Relaxed structures from a DFT study of an N vacancy near the interface of SiO2 on GaN(1-100)

They can include metastable forms and reference structures, such as a clean host or a free molecule. Learned potentials proposed many of the starting structures, and made any amorphous part.

A periodic cell (Ga80H4N79O70Si35, charge +3), relaxed in HSE06:
268
Lattice="12.7344 0 0 0 10.3688 0 -0.7418 0.9081 25.2844" pbc="T T T"
O 1.59 9.836 0.223
N 10.925 4.717 0.376
Ga 10.917 2.754 0.538
Ga 1.444 2.729 0.624
N 1.432 4.703 0.621
N 4.604 4.83 0.599
Ga 10.95 7.927 0.614
N 10.883 9.881 0.612
Ga 4.654 2.881 0.744
N 7.739 4.629 0.654
Ga 7.78 8.018 0.656
N 4.681 10.004 0.736
Ga 4.625 8.05 0.774
N 7.748 9.992 0.836
Ga 7.772 2.713 0.874
Ga 1.456 8.066 0.887
Ga 12.511 5.377 1.438
N 12.547 2.187 1.531
Ga 9.358 5.366 1.524
Ga 12.316 0.314 1.599
N 3.02 2.221 1.628
Ga 3.009 5.429 1.577
Ga 6.208 5.425 1.634
N 9.387 7.317 1.586
N 12.59 7.377 1.552
Ga 9.344 0.228 1.7
Ga 3.187 0.335 1.691
N 9.442 2.167 1.677
N 2.995 7.409 1.68
N 6.204 7.372 1.652
Ga 6.218 0.273 1.787
N 6.156 2.207 1.772
N 12.532 4.797 3.308
N 12.562 9.96 3.341
Ga 12.543 2.842 3.413
N 2.998 4.807 3.402
N 9.373 4.779 3.381
Ga 9.373 7.974 3.447
N 2.982 9.975 3.422
Ga 9.395 2.829 3.492
Ga 2.996 2.857 3.487
N 6.18 4.801 3.457
Ga 2.997 8.017 3.546
Ga 6.197 8 3.507
Ga 12.546 7.996 3.46
N 9.38 9.936 3.484
N 6.176 9.953 3.55
Ga 6.184 2.852 3.568
N 1.387 2.211 4.34
Ga 1.381 5.425 4.332
Ga 10.96 5.415 4.334
Ga 7.792 0.233 4.437
Ga 10.96 0.235 4.395
Ga 1.389 0.266 4.358
Ga 4.587 0.253 4.441
N 4.566 2.202 4.409
N 7.802 2.189 4.405
N 10.991 2.185 4.37
Ga 4.584 5.435 4.391
Ga 7.793 5.422 4.378
N 1.387 7.384 4.387
N 4.585 7.385 4.406
N 7.794 7.369 4.389
N 10.976 7.369 4.361
Ga 1.385 2.841 6.211
Ga 10.959 2.835 6.225
N 1.382 4.796 6.162
N 4.577 4.796 6.209
N 7.78 4.788 6.202
N 10.957 4.79 6.168
Ga 7.779 8.011 6.25
Ga 10.972 8.008 6.237
N 1.39 9.978 6.17
N 4.562 9.969 6.233
N 7.777 9.964 6.242
N 10.972 9.963 6.199
Ga 4.575 2.844 6.254
Ga 7.785 2.835 6.25
Ga 1.393 8.022 6.256
Ga 4.575 8.018 6.271
N -0.194 2.197 7.124
N 2.971 2.2 7.114
N 6.18 2.199 7.13
N 9.375 2.196 7.149
Ga -0.2 5.43 7.138
Ga 2.971 5.436 7.128
Ga 6.183 5.428 7.141
Ga 9.373 5.422 7.143
N 6.172 7.38 7.149
N 9.383 7.376 7.137
Ga -0.184 10.611 7.146
Ga 2.969 10.615 7.149
Ga 6.17 10.611 7.149
Ga 9.375 10.609 7.149
N -0.18 7.384 7.181
N 2.975 7.39 7.179
N 2.963 4.803 8.948
Ga -0.211 2.843 8.969
Ga 2.972 2.844 8.954
Ga 6.175 2.846 8.976
Ga 9.354 2.84 9.006
N -0.209 4.801 8.968
N 6.176 4.799 8.968
N 9.364 4.791 8.973
Ga 6.156 8.021 9.004
Ga 9.382 8.02 8.985
N -0.189 9.972 8.964
N 2.967 9.977 8.963
N 6.155 9.972 8.957
N 9.365 9.976 8.965
Ga -0.166 8.024 9.055
Ga 2.97 8.033 9.057
N 1.381 2.188 9.84
N 4.574 2.195 9.842
N 7.75 2.217 9.922
N 10.946 2.21 9.914
Ga 7.775 5.413 9.919
Ga 10.939 5.421 9.939
Ga 1.381 5.466 9.9
Ga 4.566 5.45 9.866
N 7.775 7.367 9.851
N 10.967 7.376 9.937
Ga 1.393 10.591 9.924
Ga 4.561 10.603 9.893
Ga 7.748 10.63 9.861
Ga 10.958 10.618 9.892
N 4.562 7.401 9.972
N 1.413 7.412 10.067
Ga 1.38 2.889 11.623
Ga 4.55 2.863 11.648
Ga 7.775 8.044 11.644
N 4.558 4.821 11.666
N 1.366 4.853 11.706
N 1.394 9.949 11.745
N 4.537 9.972 11.706
N 7.726 9.989 11.656
N 10.957 9.966 11.699
Ga 7.715 2.845 11.792
Ga 10.944 2.863 11.76
N 7.783 4.788 11.769
N 10.908 4.813 11.79
Ga 10.966 8.019 11.767
Ga 4.582 8.04 11.852
Ga 1.419 8.033 12.02
N 2.948 2.244 12.507
N -0.161 2.169 12.595
N 9.339 2.158 12.612
Ga 6.15 5.39 12.639
N 6.251 7.348 12.619
N 9.329 7.436 12.639
Ga 6.139 10.567 12.645
Ga 9.333 10.593 12.575
N 6.088 2.159 12.693
Ga -0.211 5.39 12.739
Ga 2.988 5.433 12.658
Ga -0.199 10.571 12.667
Ga 2.971 10.633 12.703
Ga 9.332 5.457 12.783
N -0.23 7.347 12.915
N 3.104 7.396 13.13
H 9.364 2.431 13.595
Si 2.886 2.882 14.149
Si 0.036 2.785 14.226
O -0.199 4.363 14.241
O 5.971 4.423 14.164
O 2.864 4.467 14.153
Si 9.232 8.192 14.247
O 6.087 9.571 14.172
O 9.196 9.785 14.171
H 2.918 10.274 14.183
Si 5.743 2.852 14.298
Si 6.378 8.006 14.257
O -0.239 9.66 14.25
Si 12.153 8.125 14.51
O 9.341 5.072 14.566
O 1.5 2.317 14.775
O 4.263 2.371 14.801
Si 3.624 7.526 14.919
O 7.835 7.643 14.887
O 10.621 7.755 14.934
O 11.643 1.959 15.038
O 5.204 7.165 14.985
O 6.653 2.148 15.398
O 0.2 7.543 15.8
O 3.612 8.939 15.797
O 2.877 6.467 15.888
Si 9.228 4.743 16.127
Si 11.287 2.369 16.546
O 10.247 3.558 16.527
O 7.786 4.158 16.53
Si 7.202 2.698 16.801
O 8.179 1.476 17.141
O 9.49 5.9 17.228
O -0.095 2.896 17.256
O 10.743 1.099 17.388
Si 0.075 7.527 17.412
Si 3.812 9.151 17.392
Si 2.725 6.389 17.498
O 1.16 6.435 17.912
O 0.479 9.014 17.931
O 2.772 10.31 17.903
O 6.211 2.903 18.049
O 11.415 7.27 18.134
O 3.395 7.751 18.101
O 5.213 9.565 18.115
Si 9.328 1.142 18.17
O 3.417 5.111 18.202
Si 10.038 6.565 18.574
Si 1.358 10.122 18.61
Si 0.304 2.648 18.782
O 9.041 10.118 18.872
O 0.582 1.065 19.006
O 1.613 3.455 19.101
O 8.923 7.588 19.13
O 9.367 2.345 19.261
Si 3.065 4.019 19.347
O 4.109 2.809 19.437
Si 5.7 2.576 19.524
Si 5.635 9.862 19.664
O 11.884 3.071 19.805
O 5.981 1.039 19.905
O 10.368 5.643 19.892
Si 8.551 8.959 19.852
O 6.945 9.021 20.102
O 1.7 9.583 20.223
Si 10.494 2.526 20.395
O 6.375 3.473 20.707
O 4.35 9.532 20.67
O 3.042 4.654 20.832
O 3.205 7.2 20.816
O 10.768 1.054 20.98
Si 3.015 8.747 21.026
O 8.097 5.462 21.13
O 5.404 5.848 21.204
Si 9.689 5.168 21.28
O 9.398 9.146 21.253
O 12.056 9.164 21.433
O 9.95 3.582 21.473
Si 6.653 4.846 21.504
Si 3.815 5.867 21.496
Si 0.79 9.71 21.728
Si 10.664 10.019 21.733
O 2.043 8.889 22.356
O 0.56 11.027 22.63
O 10.331 5.828 22.655
O 6.701 4.747 23.136
O 3.444 5.846 23.081
O 10.714 10.432 23.302
O 2.785 11.196 23.669
O 8.327 11.037 23.776
O 5.531 11.086 23.816
Si 1.248 1.209 23.991
O 8.301 6.685 23.959
Si 9.906 6.496 24.067
O 5.627 6.867 24.111
Si 9.848 1.04 24.242
Si 6.92 5.917 24.218
O 10.206 2.593 24.335
O 0.853 2.698 24.341
Si 4.046 6.626 24.348
Si 4.133 1.299 24.412
O 10.586 7.914 24.351
H 7.066 8.759 24.422
Si 6.963 1.178 24.477
O 4.091 2.886 24.484
O 3.417 8.081 24.532
O 7.049 2.75 24.593
H 0.733 5.903 24.928

A periodic cell (Ga80H4N79O70Si35, charge +2, net moment 1 μB), relaxed in HSE06:
268
Lattice="12.7344 0 0 0 10.3688 0 -0.7418 0.9081 25.2844" pbc="T T T"
N 10.921 4.696 0.38
O 1.543 10.077 0.358
Ga 1.436 7.836 0.531
Ga 10.931 2.729 0.551
Ga 1.444 2.763 0.629
N 1.427 4.719 0.641
N 4.603 4.822 0.604
Ga 10.968 7.908 0.64
N 10.903 9.868 0.616
N 7.737 4.609 0.66
Ga 7.772 8.008 0.665
Ga 4.644 2.871 0.764
Ga 4.591 8.039 0.797
N 4.667 9.998 0.759
Ga 7.773 2.692 0.887
N 7.748 9.983 0.851
Ga 12.459 0.256 1.511
N 12.559 2.17 1.524
Ga 9.359 5.354 1.523
Ga 12.501 5.385 1.458
N 3.014 2.215 1.628
Ga 3.007 5.45 1.588
Ga 6.204 5.418 1.636
N 9.374 7.305 1.591
N 12.574 7.348 1.58
Ga 9.373 0.21 1.698
Ga 3.097 0.299 1.652
N 9.445 2.152 1.683
N 2.965 7.408 1.671
N 6.196 7.363 1.658
Ga 6.203 0.259 1.796
N 6.155 2.196 1.783
N 12.531 4.772 3.321
N 12.572 9.959 3.323
Ga 12.544 2.816 3.397
N 2.997 4.795 3.408
N 9.374 4.769 3.385
Ga 9.378 7.962 3.445
Ga 12.564 7.989 3.421
N 2.982 9.976 3.423
Ga 2.995 2.844 3.476
Ga 9.4 2.817 3.491
N 6.179 4.793 3.463
Ga 2.969 8.014 3.5
Ga 6.189 7.991 3.507
N 9.383 9.923 3.488
Ga 6.183 2.844 3.571
N 6.177 9.943 3.561
Ga 1.387 0.249 4.346
N 1.388 2.199 4.343
Ga 1.378 5.419 4.327
Ga 10.967 5.412 4.329
Ga 4.573 0.242 4.425
Ga 7.797 0.223 4.429
Ga 10.983 0.218 4.364
N 4.565 2.195 4.412
N 7.804 2.182 4.409
N 10.993 2.173 4.371
Ga 4.576 5.436 4.385
Ga 7.794 5.416 4.373
N 1.385 7.373 4.394
N 4.569 7.384 4.401
N 7.792 7.361 4.393
N 10.984 7.365 4.363
Ga 1.385 2.835 6.199
Ga 4.574 2.84 6.245
Ga 7.788 2.83 6.245
Ga 10.963 2.828 6.213
N 1.383 4.79 6.166
N 4.577 4.794 6.21
N 7.781 4.784 6.205
N 10.958 4.784 6.171
Ga 1.392 8.015 6.242
Ga 7.78 8.007 6.243
Ga 10.976 8.004 6.221
N 1.391 9.973 6.172
N 4.562 9.968 6.231
N 7.779 9.96 6.242
N 10.976 9.96 6.19
Ga 4.569 8.015 6.254
N -0.193 2.193 7.126
N 2.972 2.198 7.114
N 6.181 2.197 7.13
N 9.379 2.193 7.149
Ga -0.198 5.427 7.131
Ga 2.971 5.434 7.122
Ga 6.183 5.428 7.132
Ga 9.376 5.421 7.135
N 6.169 7.38 7.146
N 9.386 7.374 7.136
Ga -0.183 10.607 7.135
Ga 2.969 10.612 7.138
Ga 6.169 10.608 7.136
Ga 9.383 10.605 7.134
N -0.179 7.381 7.183
N 2.974 7.387 7.182
Ga 2.973 2.845 8.945
N 2.964 4.803 8.949
Ga -0.209 2.843 8.96
Ga 6.177 2.846 8.967
Ga 9.357 2.84 8.996
N -0.207 4.801 8.971
N 6.178 4.8 8.966
N 9.367 4.791 8.973
Ga -0.165 8.024 9.045
Ga 2.971 8.033 9.047
Ga 6.156 8.022 8.992
Ga 9.385 8.021 8.975
N -0.187 9.973 8.963
N 2.968 9.978 8.962
N 6.157 9.973 8.954
N 9.368 9.977 8.961
N 1.383 2.19 9.839
N 4.575 2.197 9.84
N 7.776 7.37 9.847
Ga 7.751 10.631 9.85
N 7.753 2.219 9.918
N 10.948 2.211 9.914
Ga 7.777 5.415 9.909
Ga 10.941 5.423 9.934
Ga 1.383 5.467 9.895
Ga 4.567 5.452 9.858
N 10.969 7.377 9.938
Ga 1.394 10.592 9.916
Ga 4.563 10.604 9.883
Ga 10.96 10.619 9.883
N 4.563 7.403 9.97
N 1.415 7.413 10.068
Ga 1.383 2.892 11.617
Ga 4.552 2.867 11.639
Ga 7.777 8.047 11.636
N 4.56 4.826 11.663
N 1.368 4.857 11.707
N 1.396 9.953 11.743
N 4.54 9.976 11.701
N 7.729 9.993 11.651
N 10.959 9.97 11.696
Ga 7.719 2.849 11.781
Ga 10.947 2.866 11.754
N 7.784 4.791 11.764
N 10.91 4.816 11.791
Ga 4.584 8.044 11.843
Ga 10.968 8.022 11.762
Ga 1.419 8.036 12.011
N 2.952 2.248 12.505
N -0.157 2.174 12.594
N 9.342 2.162 12.609
Ga 6.152 5.395 12.631
N 6.253 7.353 12.617
N 9.33 7.44 12.636
Ga 6.141 10.571 12.635
Ga 9.335 10.597 12.567
N 6.091 2.164 12.687
Ga -0.209 5.393 12.737
Ga 2.991 5.438 12.653
Ga -0.197 10.575 12.66
Ga 2.974 10.635 12.696
Ga 9.332 5.461 12.777
N -0.227 7.352 12.919
N 3.107 7.402 13.128
H 9.364 2.435 13.591
Si 2.893 2.886 14.144
O 2.871 4.47 14.149
Si 0.043 2.788 14.224
O -0.197 4.366 14.242
O 5.973 4.429 14.159
Si 9.234 8.197 14.242
O 6.09 9.58 14.167
O -0.24 9.669 14.248
O 9.201 9.79 14.166
H 2.925 10.278 14.178
Si 5.749 2.857 14.288
Si 6.38 8.014 14.252
Si 12.155 8.134 14.512
O 9.324 5.083 14.564
O 1.508 2.324 14.775
O 4.271 2.376 14.798
Si 3.625 7.535 14.914
O 7.836 7.654 14.886
O 10.622 7.76 14.933
O 11.655 1.958 15.037
O 5.206 7.179 14.986
O 6.666 2.158 15.387
O 0.2 7.571 15.813
O 3.607 8.942 15.806
O 2.875 6.468 15.873
Si 9.216 4.746 16.122
Si 11.277 2.369 16.539
O 10.222 3.542 16.498
O 7.773 4.172 16.54
Si 7.187 2.71 16.801
O 8.155 1.489 17.165
O 9.501 5.89 17.228
O -0.121 2.914 17.264
O 10.726 1.094 17.368
Si 0.081 7.523 17.425
Si 3.81 9.137 17.405
Si 2.727 6.374 17.483
O 1.161 6.413 17.896
O 2.773 10.29 17.934
O 6.166 2.917 18.025
O 0.495 8.989 17.987
O 11.418 7.26 18.137
O 3.402 7.727 18.095
O 5.214 9.55 18.121
Si 9.322 1.146 18.171
O 3.418 5.089 18.172
Si 10.038 6.558 18.578
Si 1.363 10.115 18.655
Si 0.298 2.649 18.783
O 9.041 10.119 18.866
O 0.569 1.065 18.985
O 1.617 3.445 19.09
O 8.92 7.588 19.114
O 9.382 2.35 19.256
Si 3.06 4.028 19.346
Si 5.697 2.587 19.516
O 4.105 2.821 19.473
Si 5.645 9.869 19.666
O 11.891 3.072 19.821
Si 8.561 8.958 19.849
O 5.998 1.048 19.875
O 10.363 5.642 19.897
O 6.955 9.029 20.105
O 1.71 9.63 20.276
Si 10.498 2.522 20.405
O 6.395 3.479 20.684
O 4.365 9.567 20.681
O 3.012 4.709 20.806
O 3.223 7.247 20.844
O 10.77 1.044 20.97
O 8.096 5.467 21.13
Si 3.03 8.793 21.068
O 5.397 5.837 21.196
O 9.424 9.131 21.236
Si 9.687 5.168 21.292
O 9.943 3.579 21.473
Si 6.654 4.844 21.504
Si 3.809 5.89 21.504
O 12.085 9.181 21.463
Si 10.677 10.015 21.74
Si 0.802 9.748 21.814
O 2.083 8.945 22.404
O 10.335 5.821 22.659
O 0.532 11.059 22.709
O 6.7 4.718 23.128
O 3.442 5.844 23.083
O 10.696 10.429 23.299
O 2.736 0.872 23.738
O 8.313 11.017 23.787
O 5.512 11.077 23.834
O 8.296 6.645 23.948
Si 1.211 1.314 24.058
Si 9.902 6.479 24.081
O 5.635 6.83 24.098
Si 6.92 5.88 24.224
Si 9.835 1.02 24.259
O 10.19 2.576 24.336
O 0.851 2.839 24.281
Si 4.119 1.296 24.448
Si 4.053 6.616 24.357
O 10.547 7.91 24.351
H 7.052 8.739 24.431
Si 6.951 1.162 24.494
O 4.115 2.886 24.5
O 3.468 8.085 24.523
O 7.048 2.735 24.601
H 0.722 5.931 24.952

A periodic cell (Ga80H4N79O70Si35, charge +1), relaxed in HSE06:
268
Lattice="12.7344 0 0 0 10.3688 0 -0.7418 0.9081 25.2844" pbc="T T T"
N 10.9 4.678 0.409
Ga 1.432 2.65 0.545
Ga 10.903 2.713 0.585
N 1.409 4.654 0.616
Ga 1.396 7.951 0.603
N 7.719 4.6 0.695
N 4.585 4.825 0.652
Ga 10.937 7.907 0.652
Ga 7.743 8.004 0.683
N 10.854 9.867 0.658
O 1.465 10.064 0.663
Ga 4.623 2.884 0.835
Ga 4.561 8.022 0.785
N 4.627 9.99 0.826
Ga 7.738 2.691 0.936
N 7.696 9.977 0.89
Ga 12.497 5.363 1.449
N 12.531 2.16 1.548
Ga 9.342 5.346 1.541
Ga 12.415 0.246 1.582
Ga 2.963 5.432 1.584
N 9.348 7.297 1.616
N 12.569 7.347 1.577
Ga 9.33 0.198 1.727
N 9.412 2.138 1.713
N 2.992 2.207 1.675
Ga 6.186 5.416 1.659
N 2.914 7.406 1.657
N 6.164 7.36 1.677
Ga 6.167 0.249 1.845
Ga 3.084 0.294 1.761
N 6.13 2.186 1.841
N 12.515 4.768 3.329
Ga 12.529 2.811 3.405
N 2.973 4.794 3.422
N 9.355 4.757 3.408
Ga 12.54 7.97 3.43
N 12.534 9.94 3.384
Ga 2.966 2.843 3.505
Ga 9.38 2.806 3.517
N 6.162 4.785 3.49
Ga 2.946 7.992 3.506
Ga 6.165 7.981 3.523
Ga 9.354 7.951 3.463
N 9.354 9.912 3.52
N 2.967 9.953 3.506
Ga 6.161 2.837 3.616
N 6.153 9.931 3.609
Ga 1.356 5.407 4.34
Ga 10.951 5.397 4.34
Ga 1.357 0.234 4.387
Ga 10.955 0.206 4.396
N 1.363 2.186 4.37
N 4.539 2.185 4.447
N 7.787 2.17 4.442
N 10.976 2.162 4.392
Ga 4.556 5.423 4.399
Ga 7.778 5.404 4.392
N 7.769 7.349 4.411
N 10.963 7.349 4.375
N 1.362 7.359 4.408
N 4.544 7.369 4.413
Ga 4.554 0.232 4.475
Ga 7.775 0.211 4.461
Ga 1.367 2.819 6.221
Ga 10.949 2.813 6.231
N 1.368 4.774 6.181
N 4.563 4.779 6.228
N 7.769 4.769 6.225
N 10.945 4.769 6.185
Ga 10.961 7.988 6.232
N 10.956 9.943 6.219
N 1.372 9.955 6.209
Ga 4.557 2.826 6.273
Ga 7.776 2.815 6.272
Ga 1.375 7.999 6.254
Ga 4.551 7.998 6.267
Ga 7.764 7.992 6.257
N 4.55 9.949 6.273
N 7.764 9.944 6.272
N -0.21 2.175 7.147
N 2.954 2.179 7.138
Ga 2.956 5.416 7.135
Ga 6.171 5.41 7.148
Ga 12.522 5.409 7.145
N 9.372 7.356 7.146
N 6.167 2.18 7.152
N 9.367 2.176 7.171
Ga 9.364 5.403 7.15
N -0.195 7.362 7.194
N 2.957 7.368 7.192
N 6.153 7.361 7.156
Ga -0.202 10.589 7.16
Ga 2.952 10.594 7.166
Ga 6.157 10.591 7.165
Ga 9.368 10.588 7.16
Ga -0.219 2.821 8.979
Ga 2.964 2.823 8.967
Ga 6.17 2.826 8.988
Ga 9.351 2.819 9.017
N -0.215 4.778 8.981
N 2.958 4.781 8.96
N 6.175 4.779 8.981
N 9.361 4.769 8.986
Ga 6.148 8 9.002
Ga 9.377 8 8.984
N -0.2 9.95 8.983
N 2.959 9.956 8.985
N 6.15 9.951 8.977
N 9.359 9.956 8.982
Ga -0.176 8.001 9.055
Ga 2.96 8.011 9.056
N 7.77 7.345 9.849
N 1.373 2.166 9.855
N 4.57 2.173 9.855
N 7.747 2.197 9.937
N 10.94 2.187 9.933
Ga 1.375 5.442 9.904
Ga 4.562 5.427 9.868
Ga 7.774 5.392 9.928
Ga 10.935 5.399 9.947
N 10.958 7.353 9.942
Ga 1.383 10.569 9.934
Ga 4.555 10.581 9.903
Ga 7.743 10.61 9.869
Ga 10.95 10.595 9.906
N 4.555 7.378 9.968
N 1.404 7.387 10.069
Ga 1.381 2.861 11.636
Ga 7.777 8.022 11.637
Ga 4.556 2.836 11.657
N 1.367 4.825 11.71
N 4.564 4.793 11.666
N 4.536 9.949 11.717
N 10.953 9.943 11.715
N 7.726 9.967 11.662
Ga 7.72 2.822 11.803
Ga 10.947 2.838 11.775
N 7.792 4.764 11.783
N 10.912 4.786 11.796
Ga 4.58 8.015 11.837
Ga 10.962 7.995 11.768
N 1.388 9.924 11.752
Ga 1.416 8.006 12.011
N 2.955 2.218 12.511
N -0.158 2.141 12.611
N 9.342 2.135 12.628
Ga 2.991 5.405 12.649
Ga 6.152 5.368 12.638
N 6.254 7.323 12.597
N 9.324 7.41 12.636
Ga 9.329 10.57 12.584
N 6.097 2.131 12.705
Ga -0.208 5.363 12.742
Ga -0.199 10.541 12.684
Ga 6.139 10.536 12.655
Ga 2.965 10.606 12.71
Ga 9.345 5.43 12.803
N -0.237 7.318 12.898
N 3.105 7.369 13.089
H 9.366 2.408 13.611
O 2.899 4.438 14.145
Si 0.051 2.761 14.241
Si 2.905 2.855 14.154
O -0.172 4.339 14.242
O 5.992 4.399 14.163
Si 6.376 7.957 14.243
Si 9.219 8.168 14.243
O 6.098 9.526 14.172
O 9.164 9.76 14.177
H 2.89 10.264 14.191
Si 5.763 2.83 14.309
O -0.236 9.613 14.254
Si 12.148 8.076 14.502
O 9.446 5.022 14.579
O 1.52 2.298 14.778
O 4.284 2.34 14.803
O 5.207 7.077 14.929
Si 3.636 7.495 14.871
O 7.831 7.59 14.875
O 10.607 7.74 14.921
O 11.673 1.939 15.066
O 6.685 2.159 15.415
O 3.696 8.917 15.692
O 2.831 6.465 15.81
O 0.166 7.41 15.753
Si 9.355 4.718 16.153
O 7.908 4.13 16.527
Si 11.366 2.309 16.602
O 10.409 3.576 16.594
Si 7.222 2.724 16.823
O 8.146 1.483 17.219
O 9.586 5.901 17.228
O 0.016 2.684 17.33
Si 3.905 9.146 17.3
O 10.715 1.046 17.359
Si 2.773 6.41 17.436
Si 0.096 7.594 17.37
O 0.413 9.157 17.62
O 2.805 10.27 17.694
O 1.239 6.584 17.915
O 6.186 3.024 18.015
O 3.64 7.679 17.958
O 5.295 9.621 18.009
O 3.384 5.064 18.077
Si 9.338 1.131 18.196
O 11.469 7.307 18.162
Si 1.457 9.958 18.533
Si 10.094 6.586 18.588
Si 0.439 2.47 18.869
O 9.069 10.103 18.882
O 0.824 0.93 19.133
O 8.921 7.575 19.089
O 1.663 3.42 19.165
O 9.444 2.339 19.269
Si 3.072 4.107 19.348
Si 5.747 2.647 19.513
O 4.172 2.96 19.562
Si 5.649 9.923 19.585
O 1.882 8.958 19.715
O 6.059 1.099 19.787
Si 8.561 8.94 19.846
O 11.983 2.913 19.851
O 10.412 5.671 19.914
O 6.951 9.06 20.066
Si 10.557 2.467 20.431
O 4.329 9.695 20.516
O 6.497 3.481 20.693
O 2.98 4.956 20.714
Si 2.945 8.945 20.913
O 10.725 1.003 21.048
O 8.146 5.47 21.161
O 5.431 5.821 21.219
O 9.457 9.059 21.218
Si 9.737 5.165 21.297
O 3.375 7.458 21.281
O 10.033 3.583 21.462
Si 6.697 4.848 21.52
Si 3.852 5.976 21.57
O -0.602 9.221 21.751
Si 10.68 9.958 21.797
O 2.073 9.57 22.125
O 10.349 5.8 22.696
Si 0.6 9.601 22.788
O 6.725 4.706 23.145
O 3.501 5.696 23.148
O 0.231 11.165 23.247
O 10.511 10.354 23.352
O 8.214 11.053 23.832
O 5.405 11.089 23.894
O 2.55 1.051 23.969
O 8.281 6.63 23.982
Si 9.886 6.461 24.102
O 5.628 6.815 24.146
O 0.592 8.69 24.117
Si 6.909 5.861 24.249
Si 9.752 1.013 24.291
Si 1.057 1.54 24.39
O 10.153 2.564 24.365
Si 4.042 6.581 24.375
O 10.503 7.891 24.393
Si 6.855 1.174 24.538
Si 4.032 1.341 24.53
O 3.446 8.051 24.518
H 7.032 8.741 24.45
O 4.109 2.929 24.565
O 6.952 2.745 24.653
H 0.702 5.924 24.945
